Monoclinic Ag2HfSe3 from first principles

This crystal was built from Cu2HfSe3 (C2/m; itself a constructed crystal) by replacing Cu by Ag.

Method
HSE06: hybrid DFT (VASP), gave the structure
r2SCAN: meta-GGA DFT (VASP), relaxed for itself
PET-OMat-S: machine-learned potential, relaxed for itself
PBEsol: plane-wave DFT (GPAW), relaxed for itself

Computing times, on virtual CPUs of a shared AMD EPYC server
Method | k-points | One run
HSE06 (VASP) | 3×2×3 | not given
PBEsol (GPAW) | 6×4×6 | 4.5 min on 8 CPUs
r2SCAN (VASP) | 6×4×6 | not given
PET-OMat-S | n/a | under 1 s on 1 CPU
One run is the wall time to compute the 12-atom cell from scratch, at fixed geometry with those k-points, plus any analysis of its bands, orbitals and charges, which differs between methods. Semilocal runs correct the energies, forces and stresses of HSE06 (VASP) for a coarse k-mesh, and a single run's time leaves them out.

The HSE06 k-mesh is coarse, which can put its gap about 0.1 eV off.

Structure
data_Ag2HfSe3
_symmetry_space_group_name_H-M 'C2/m'
_symmetry_Int_Tables_number 12
_cell_length_a 20.025
_cell_length_b 3.938
_cell_length_c 7.351
_cell_angle_alpha 90
_cell_angle_beta 90.69
_cell_angle_gamma 90
loop_
_atom_site_label
_atom_site_fract_x
_atom_site_fract_y
_atom_site_fract_z
Ag1 0.0275 0 0.8239
Ag2 0.3033 0 0.5031
Se1 0.1056 0 0.133
Se2 0.7608 0 0.1933
Se3 0.4194 0 0.3593
Hf1 0.3476 0 0.074

Stability
At 0 K, PET-OMat-S finds a vibration that is very soft or unstable.

Properties
Band gap (eV): HSE06 gives 1.67, r2SCAN gives 1.05, PBEsol gives 0.63
Formation energy (eV/atom): HSE06 gives −0.819, r2SCAN gives −0.794, PET-OMat-S gives −0.672, PBEsol gives −0.648
Volume per atom (Å³): HSE06 gives 24.15, r2SCAN gives 23.86, PET-OMat-S gives 24.62, PBEsol gives 22.68
Bulk modulus (GPa): PET-OMat-S gives 31
Harmonic-mean electron mass (m_e): r2SCAN gives 1.881

In HSE06 the conduction edge is mainly Hf d.